Relaxed structures: amorphous Ge84Al16 oxide

A learned potential made each cell by melting and quenching, and DFT then relaxed it at 0 K.

A cell of the glass, with its volume free (Al6Ge29O67), relaxed in r2SCAN+rVV10:
102
Lattice="11.5189 0 0 0 11.5189 0 0 0 11.5189" pbc="T T T"
O 8.413 3.411 0.05
O 5.017 3.775 0.094
O 10.035 11.041 0.431
O 0.58 6.58 0.477
Ge 0.299 11.304 0.498
Ge 4.062 11.376 0.542
Ge 3.256 3.98 0.607
Ge 6.377 9.243 0.574
Ge 9.83 4.133 0.796
O 4.769 9.777 0.827
O 5.396 6.376 0.885
O 1.416 3.848 0.982
O 9.86 8.227 1.333
O 9.838 5.564 1.841
Ge 11.072 6.831 1.806
O 7.043 8.283 1.866
O 3.878 0.686 2.065
O 10.541 2.976 2.103
O 0.852 11.081 2.095
O 3.562 4.63 2.231
Ge 4.816 5.814 2.458
Al 0.813 3.392 2.571
Ge 8.581 8.525 2.664
O 6.465 11.342 2.895
O 8.172 3.871 3.032
O 5.605 2.61 3.07
Ge 5.187 0.921 3.234
O 4.266 7.295 3.186
O 0.324 7.648 3.157
O 8.962 10.053 3.258
O 1.384 2.002 3.398
Ge 1.038 0.341 3.64
Ge 9.418 2.757 3.568
O 0.681 4.696 3.711
O 5.959 5.279 3.684
O 9.078 7.221 3.712
O 8.671 1.274 3.774
Ge 6.666 3.688 3.907
Al 7.898 11.262 3.919
O 2.166 10.808 4.449
O 11.062 0.071 4.531
Ge 5.057 7.905 4.625
O 6.785 7.919 4.653
O 4.594 9.554 4.663
O 4.506 0.828 4.855
Ge 0.354 7.531 4.913
O 10.139 3.357 5.041
Ge 11.364 4.613 5.238
Ge 8.243 7.151 5.276
Ge 3.685 10.874 5.301
O 1.95 6.902 5.403
O 10.783 6.283 5.506
O 7.429 10.782 5.529
O 6.977 3.167 5.585
O 0.2 9.025 5.763
O 8.2 5.538 5.892
O 4.643 6.951 6.048
Ge 11.189 10.689 6.032
O 8.851 8.278 6.431
O 0.612 4.201 6.719
Ge 3.061 6.769 6.71
Ge 8.253 9.93 6.766
O 0.848 0.129 6.9
Ge 7.496 4.277 6.857
O 3.521 10.676 7.021
O 9.789 10.762 7.053
O 5.985 4.944 7.462
O 3.077 5.028 7.494
Ge 2.101 11.095 7.966
Al 1.36 4.537 8.19
O 2.942 7.603 8.204
O 7.343 9.745 8.227
O 8.493 3.855 8.262
Ge 4.599 4.593 8.378
O 2.558 0.979 8.916
O 4.173 3.066 9.016
O 1.559 9.83 8.969
O 1.162 5.937 9.307
O 1.262 3.432 9.524
O 4.628 6.028 9.542
O 6.624 2.559 9.703
Ge 2.763 6.715 9.777
Al 7.727 9.176 9.776
Ge 7.822 3.782 9.937
O 9.381 8.638 10.044
Ge 1.773 1.902 10.15
O 7.295 5.471 10.153
Ge 5.033 2.389 10.489
O 6.42 8.046 10.591
Al 1.981 9.448 10.584
Ge 5.938 6.324 10.78
O 2.92 8.038 10.847
O 5.125 0.678 10.916
O 10.762 4.404 10.911
O 0.415 1.213 11.019
Al 0.862 5.062 11.048
O 2.716 5.274 11.002
O 7.541 10.187 11.235
O 3.096 2.293 11.295
Ge 10.078 9.367 11.421
O 0.379 9.535 11.379
O 2.497 10.935 11.405

A cell of the glass, with its volume free (Al6Ge29O67), relaxed in r2SCAN+rVV10:
102
Lattice="11.5883 0 0 0 11.5883 0 0 0 11.5883" pbc="T T T"
O 5.169 0.278 0.004
O 5.329 4.627 0.118
Ge 6.296 6.074 0.291
O 1.039 10.608 0.359
Ge 6.167 10.559 0.539
Ge 0.247 4.114 0.918
O 5.151 7.269 0.855
Ge 9.294 0.097 0.969
Ge 9.325 5.659 1.134
Ge 2.591 2.038 1.17
O 7.507 11.516 1.266
O 6.49 2.517 1.407
O 0.943 2.589 1.431
O 10.084 4.098 1.354
O 0.851 5.638 1.449
O 7.63 5.794 1.531
Ge 5.227 3.709 1.578
Al 0.162 10.064 1.708
O 10.06 10.332 1.694
O 3.575 3.315 1.84
O 5.378 9.848 1.921
O 9.219 1.503 2.064
O 3.027 0.673 2.182
Ge 4.757 8.245 2.247
O 10.021 6.748 2.437
Ge 7.521 1.647 2.491
O 0.55 8.48 2.475
Al 0.292 6.736 2.636
O 3.04 8.331 2.592
O 5.615 4.809 2.904
O 1.025 10.786 3.137
O 8.055 3.297 3.641
O 7.954 8.646 3.58
Ge 1.874 9.162 3.619
Ge 2.336 0.323 3.742
O 5.455 7.625 3.715
O 6.569 1.045 3.788
Ge 7.004 4.789 3.922
Ge 9.1 7.386 3.871
O 0.809 6.157 4.15
O 10.824 3.77 4.309
O 8.227 5.945 4.416
O 3.083 10.47 4.487
O 2.148 1.752 4.657
Ge 6.532 8.651 4.654
Ge 9.422 2.909 4.808
O 10.482 7.895 4.761
O 9.636 1.214 4.888
O 5.901 10.243 4.859
Ge 0.222 4.98 5.234
Ge 6.41 0.234 5.341
O 1.269 8.919 5.273
O 6.152 4.435 5.421
Ge 10.89 9.265 5.837
O 1.64 4.213 5.861
O 9.143 9.846 5.934
O 11.292 11.043 5.858
O 4.986 0.96 6.046
O 6.561 7.896 6.201
Al 2.613 9.845 6.208
Ge 9.412 11.581 6.22
Ge 1.893 2.538 6.258
O 8.717 3.531 6.389
O 10.682 5.535 6.418
O 7.687 0.495 6.475
O 3.78 8.668 6.623
Ge 6.999 4.074 6.868
O 0.54 1.888 7.07
O 2.076 11.121 7.173
O 3.305 2.737 7.277
Al 0.472 0.168 7.445
Al 9.533 4.837 7.448
Ge 5.269 8.336 7.396
O 11.428 8.834 7.433
Ge 4.779 1.881 7.513
O 7.799 5.43 7.697
O 10.143 0.342 7.852
O 6.115 3.014 7.864
O 5.815 9.788 8.27
O 5.41 6.932 8.403
O 8.022 8.114 8.734
Al 7.073 6.661 8.834
O 11.174 6.591 8.942
O 4.847 1.002 8.988
O 9.84 4.254 9.024
Ge 11.276 8.318 9.076
Ge 7.262 9.577 9.268
O 8.159 11.054 9.281
O 0.33 11.321 9.276
Ge 9.943 11.141 9.497
O 1.232 8.638 9.855
O 10.17 9.399 9.931
Ge 10.771 5.288 10.032
O 3.113 10.622 10.038
Ge 1.415 10.325 10.293
Ge 3.955 0.509 10.372
O 7.214 6.143 10.465
O 0.38 4.241 10.756
O 9.905 0.538 10.997
O 6.742 9.383 10.993
O 2.879 1.728 11.063
O 9.938 6.307 11.243

A cell of the glass, with its volume free (Al4Ge29O64), relaxed in r2SCAN+rVV10:
97
Lattice="11.4405 0 0 0 11.4405 0 0 0 11.4405" pbc="T T T"
O 7.902 4.428 0.066
O 1.582 8.536 0.086
O 3.848 10.522 0.207
O 8.657 7.157 0.479
O 0.231 6.14 0.659
Ge 4.388 0.583 0.884
Ge 2.97 9.102 0.895
O 6.338 8.935 1.008
O 3.959 7.655 1.093
O 1.914 3.62 1.247
O 10.53 3.583 1.232
Ge 0.48 4.641 1.41
O 9.065 9.874 1.433
Ge 7.307 10.323 1.437
O 6.192 6.088 1.605
O 5.961 0.428 1.805
O 6.407 3.131 1.906
Ge 5.478 7.721 1.927
O 3.393 1.36 2.07
Ge 8.844 6.835 2.163
O 0.282 10.156 2.385
Ge 6.887 4.709 2.512
O 2.924 9.829 2.533
Ge 2.546 2.778 2.639
O 8.602 5.177 2.631
O 10.418 7.628 2.563
Ge 10.179 9.525 2.673
Ge 6.52 1.7 2.955
O 0.598 5.152 3.132
O 7.72 7.732 3.141
O 7.185 10.458 3.274
O 8.176 1.663 3.517
O 5.096 8.368 3.525
Ge 1.54 9.675 3.545
O 3.545 3.868 3.589
O 1.278 2.137 3.662
Ge 0.175 6.733 3.689
O 1.382 7.94 3.943
O 6.288 4.62 4.162
Ge 7.866 9.15 4.208
O 5.424 1.881 4.318
O 9.582 9.552 4.34
Ge 4.943 3.561 4.596
O 1.276 10.687 4.868
Ge 8.86 2.255 5.039
O 9.101 3.981 4.997
O 10.524 6.485 5.01
O 10.434 1.486 5.144
Ge 0.509 2.384 5.196
Ge 5.334 8.018 5.205
O 4.649 6.425 5.328
O 7.019 8.528 5.585
O 0.371 4.016 5.779
Ge 10.302 4.947 5.85
O 4.637 3.855 6.299
O 7.779 1.974 6.36
O 1.381 1.579 6.533
O 4.575 8.905 6.511
Al 1.226 11.142 6.503
Ge 4.836 5.529 6.823
O 6.376 11.1 6.933
O 2.756 10.747 7.189
O 6.478 5.938 7.343
O 9.842 5.379 7.404
O 11.39 10.749 7.611
Ge 7.141 1.048 7.678
Ge 5.564 9.754 7.693
O 3.727 6.115 8.001
Al 1.598 2.328 8.208
O 1.893 3.992 8.352
O 6.766 8.687 8.415
O 6.018 2.116 8.476
O 8.42 0.563 8.738
Ge 6.86 6.981 8.678
O 3.18 1.484 8.816
Ge 3.061 11.035 8.838
Al 10.203 5.856 9.017
O 4.66 10.368 9.087
O 0.344 1.641 9.162
Ge 2.978 5.039 9.204
Ge 0.118 11.348 9.234
O 8.459 6.472 9.366
Ge 4.636 2.33 9.49
O 11.385 6.992 9.457
O 4.377 4.018 9.661
O 10.22 4.359 9.937
O 1.704 10.759 9.889
O 6.126 6.546 10.251
Ge 8.793 0.392 10.444
O 10.311 10.951 10.401
O 2.443 5.99 10.489
Al 1.039 7.007 10.782
O 4.898 1.618 11.042
Ge 7.653 6.067 10.988
O 8.918 1.932 11.238
Ge 9.489 3.567 11.251
O 7.457 11.065 11.266

A cell of the glass, with its volume free (Al6Ge28O65), relaxed in r2SCAN+rVV10:
99
Lattice="11.4198 0 0 0 11.4198 0 0 0 11.4198" pbc="T T T"
Ge 3.537 4.53 0.079
Ge 5.637 7.011 0.097
Ge 7.145 0.406 0.318
O 10.771 6.175 0.324
Ge 0.58 1.364 0.441
Al 8.898 6.741 0.391
Ge 9.667 9.826 0.361
Ge 1.059 6.599 0.528
O 1.953 5.1 0.552
O 8.801 11.286 0.763
O 9.192 4.013 0.904
O 7.089 6.33 0.87
O 5.022 8.281 1.121
O 0.797 11.282 1.343
O 4.272 3.551 1.35
O 6.154 0.951 1.646
O 10.509 8.904 1.582
O 11.347 2.351 1.712
O 1.509 7.376 2.054
O 3.568 10.955 2.058
O 9.017 6.634 2.2
Ge 10.129 3.44 2.299
O 4.023 5.942 2.574
Ge 5.12 0.063 2.732
Ge 1.95 11.237 2.669
Ge 7.369 6.109 2.834
Ge 5.297 8.508 2.842
Ge 4.713 4.345 2.86
O 6.444 4.583 2.963
O 10.904 4.753 3.094
O 6.026 10.057 3.129
Ge 2.794 7.013 3.198
Ge 11.009 9.313 3.198
O 8.884 2.71 3.311
O 6.447 7.415 3.524
O 2.006 1.324 3.593
O 3.721 8.442 3.611
O 1.193 9.913 3.578
Al 10.055 6.14 3.684
O 9.704 10.251 3.814
O 10.982 7.699 4.005
O 4.82 1.016 4.159
O 3.863 3.598 4.209
O 8.431 5.904 4.355
Ge 3.373 1.943 4.509
O 2.084 6.369 4.648
Ge 8.77 2.411 5.034
O 9.873 1.103 5.348
Ge 0.69 7.126 5.361
Ge 9.39 10.816 5.463
O 10.953 5.825 5.572
O 7.162 2.196 5.67
O 7.742 10.682 5.835
O 0.891 3.307 5.884
O 9.256 3.923 5.926
O 6.472 4.902 6.02
Al 8.089 5.508 6.02
O 2.96 1.514 6.206
O 1.256 8.468 6.258
O 0.95 0.085 6.474
Ge 10.959 4.161 6.589
O 10.268 9.773 6.578
Al 1.062 1.789 6.83
Ge 6.421 3.383 6.789
Ge 0.543 9.938 7
O 5.429 11.286 7.136
O 4.844 2.809 7.17
O 8.563 6.473 7.297
Ge 4.353 1.148 7.374
Al 7.135 10.969 7.433
O 10.777 2.308 7.557
O 10.823 4.964 8.125
O 8.004 0.84 8.269
O 7.176 3.563 8.374
O 7.547 9.582 8.446
Al 9.706 6.295 8.519
O 1.508 2.237 8.608
O 1.185 9.731 8.615
O 10.65 7.689 8.854
O 3.813 0.921 9.034
Ge 7.877 2.233 9.245
Ge 11.136 2.509 9.265
Ge 0.306 8.691 9.709
Ge 2.812 2.119 9.798
O 9.387 3.035 9.754
O 3.599 3.65 9.993
O 6.172 7.702 10.011
Ge 7.148 9.125 10.013
O 8.991 5.787 10.18
O 11.113 1.115 10.383
O 0.188 3.81 10.433
O 10.793 9.966 10.504
O 1.434 7.814 10.74
O 7.114 1.856 10.78
Ge 10.03 4.471 10.848
O 4.44 5.919 10.991
O 6.438 10.417 10.975
O 8.53 8.504 11.203
O 2.24 1.766 11.414

A cell of the glass, with its volume free (Al6Ge29O67), relaxed in r2SCAN+rVV10:
102
Lattice="11.5877 0 0 0 11.5877 0 0 0 11.5877" pbc="T T T"
O 9.553 5.304 0.084
Ge 4.548 6.909 0.086
O 6.5 2.005 0.191
Ge 0.232 9.318 0.157
O 1.104 5.242 0.275
O 9.105 2.613 0.508
O 5.311 8.342 0.615
Al 6.503 9.548 0.586
O 5.855 11.232 0.682
O 0.735 7.771 1.013
O 1.603 2.45 1.098
O 0.166 10.662 1.228
Al 9.334 1.179 1.496
O 3.84 6.208 1.545
Al 6.249 1.077 1.706
Ge 9.804 5.029 1.795
O 7.598 9.461 1.953
O 11.158 3.997 2.071
O 10.888 1.171 2.249
Ge 0.408 2.512 2.387
O 10.126 6.656 2.389
O 4.89 1.73 2.492
O 8.387 4.332 2.529
O 7.835 1.022 2.557
Ge 0.081 7.387 2.738
O 7.059 6.786 2.844
Ge 4.168 5.425 3.028
Ge 11.532 10.68 2.969
O 5.624 4.439 3.141
O 2.837 4.313 3.171
Ge 7.217 8.461 3.3
O 11.48 8.956 3.421
Ge 7.169 5.173 3.464
O 9.934 11.012 3.63
O 1.393 11.355 3.661
O 5.652 8.976 3.885
O 1.007 2.457 4.013
O 0.975 6.531 3.984
Ge 4.711 1.553 4.198
O 2.871 9.021 4.331
O 4.257 11.455 4.35
Ge 7.852 1.267 4.41
O 4.207 6.475 4.433
O 9.172 2.373 4.601
Ge 2.302 3.477 4.601
O 10.554 4.869 4.642
O 8.447 8.598 4.562
Ge 2.696 10.733 4.645
Ge 4.366 8.183 4.744
O 6.305 1.923 4.84
Ge 9.154 10.141 4.949
O 7.71 4.905 5.103
O 3.62 2.494 5.201
O 7.884 11.33 5.248
Ge 9.211 3.987 5.343
Ge 0.35 5.637 5.406
O 1.644 4.521 5.832
O 10.275 10.032 6.253
O 2.335 11.145 6.3
O 4.7 8.375 6.438
O 0.055 6.529 6.872
O 9.506 3.959 7.013
O 5.05 0.479 7.346
O 7.331 2.505 7.327
Ge 3.312 0.124 7.621
Ge 4.192 7.52 7.883
Ge 10.403 9.62 7.936
O 4.406 5.745 7.967
Ge 6.028 1.735 8.08
Al 8.151 3.877 8.073
O 2.504 7.936 8.113
O 2.546 1.61 8.176
O 9.862 7.994 8.294
O 0.487 9.955 8.255
Ge 10.993 6.658 8.519
O 7.224 5.219 8.592
O 4.999 2.98 8.806
O 3.283 10.433 8.809
O 9.416 10.726 8.901
O 5.523 7.735 9.05
Ge 1.925 9.321 9.007
O 10.164 5.227 9.067
Ge 5.772 5.927 9.141
Ge 3.473 2.369 9.466
O 6.845 0.955 9.591
O 8.711 3.132 9.675
O 0.501 7.174 9.771
O 2.64 3.649 10.253
O 3.973 1.057 10.497
O 11.433 3.11 10.547
Ge 10.049 4.162 10.463
Ge 8.956 10.266 10.527
O 1.621 9.515 10.738
O 7.404 9.605 10.679
Ge 8.045 1.911 10.838
O 3.103 7.164 10.756
Al 5.573 0.68 10.869
O 5.534 5.662 10.875
O 10.204 9.169 11.117
Al 1.49 6.745 11.159
Ge 1.322 3.613 11.4
O 8.888 0.276 11.468

A cell of the glass, with its volume free (Al6Ge29O67), relaxed in r2SCAN+rVV10:
102
Lattice="11.2341 0 0 0 11.2341 0 0 0 11.2341" pbc="T T T"
O 3.541 6.796 0.093
O 10.149 0.794 0.288
Ge 1.219 3.555 0.316
Ge 8.053 9.803 0.353
O 10.247 6.08 0.473
Al 6.921 4.23 0.626
O 1.332 8.736 0.76
O 2.697 4.374 1.016
O 6.521 5.932 0.95
Al 2.731 7.901 1.203
O 6.681 8.818 1.176
O 5.268 0.118 1.282
O 11.143 3.569 1.427
O 6.56 2.812 1.744
Ge 10.042 4.932 1.72
O 8.338 10.837 1.694
O 8.447 4.198 1.852
O 4.018 8.754 1.938
Ge 9.883 0.42 1.966
Ge 6.923 7.175 2.01
Ge 5.296 9.841 2.114
Al 5.535 1.471 2.349
O 2.014 6.738 2.51
O 8.587 7.364 2.461
O 0.002 10.715 2.487
Ge 2.708 5.073 2.712
O 9.482 1.835 2.852
Ge 7.929 2.644 2.969
O 4.407 5.195 2.996
O 10.641 5.558 3.237
O 4.273 2.107 3.325
O 6.9 1.133 3.484
O 6.048 7.308 3.528
O 1.734 4.059 3.636
O 2.274 0.372 3.735
O 10.678 8.296 3.849
O 5.739 10.098 3.766
Ge 0.958 7.45 3.906
Ge 0.97 10.48 3.945
Ge 8.944 8.115 4.047
O 1.864 8.948 4.079
O 8.488 9.781 4.08
Ge 5.047 6.139 4.344
O 8.043 3.502 4.502
Ge 3.4 1.368 4.609
Ge 0.269 4.665 4.551
Ge 7.201 10.879 4.602
O 11.019 2.948 4.73
O 1.045 6.203 5.13
O 3.67 6.764 5.214
O 8.337 7.157 5.332
O 11.206 10.927 5.305
O 5.91 5.079 5.436
O 8.358 0.797 5.469
Ge 9.453 3.195 5.5
O 2.716 2.636 5.609
O 10.009 4.896 5.801
O 4.283 0.503 5.861
O 6.609 10.243 6.194
Al 9.201 6.272 6.533
O 3.848 9.071 6.668
Ge 4.965 10.407 6.752
Ge 3.612 7.379 6.883
Ge 0.247 10.865 7.031
O 9.368 2.548 7.108
Ge 8.686 0.895 7.17
Ge 5.986 5.272 7.167
O 10.386 7.329 7.181
Ge 2.251 2.331 7.254
O 1.064 9.386 7.415
O 1.333 0.879 7.544
O 1.131 3.699 7.473
O 7.749 5.562 7.522
O 4.982 6.602 7.719
O 2.149 6.962 7.775
O 9.887 10.992 7.772
Ge 0.595 7.804 7.941
O 5.841 3.824 8.091
O 7.36 1.15 8.23
O 3.594 2.096 8.326
O 5.066 10.646 8.494
O 9.992 4.943 8.569
Ge 0.029 3.774 8.816
Ge 8.375 5.203 9.239
Ge 6.256 0.377 9.324
Ge 4.707 3.114 9.277
O 10.726 2.203 9.36
O 3.416 4.411 9.453
O 0.065 7.885 9.674
O 8.376 6.857 9.766
O 0.652 10.708 9.918
O 5.534 1.758 10.124
O 0.871 4.543 10.172
O 7.27 10.456 10.21
Ge 0.253 1.053 10.438
O 7.859 4.037 10.356
Al 9.834 7.272 10.562
Al 0.273 9.296 10.818
Ge 3.868 5.186 10.941
O 5.265 4.117 11.017
O 1.638 1.904 11.175
O 9.606 8.969 11.196
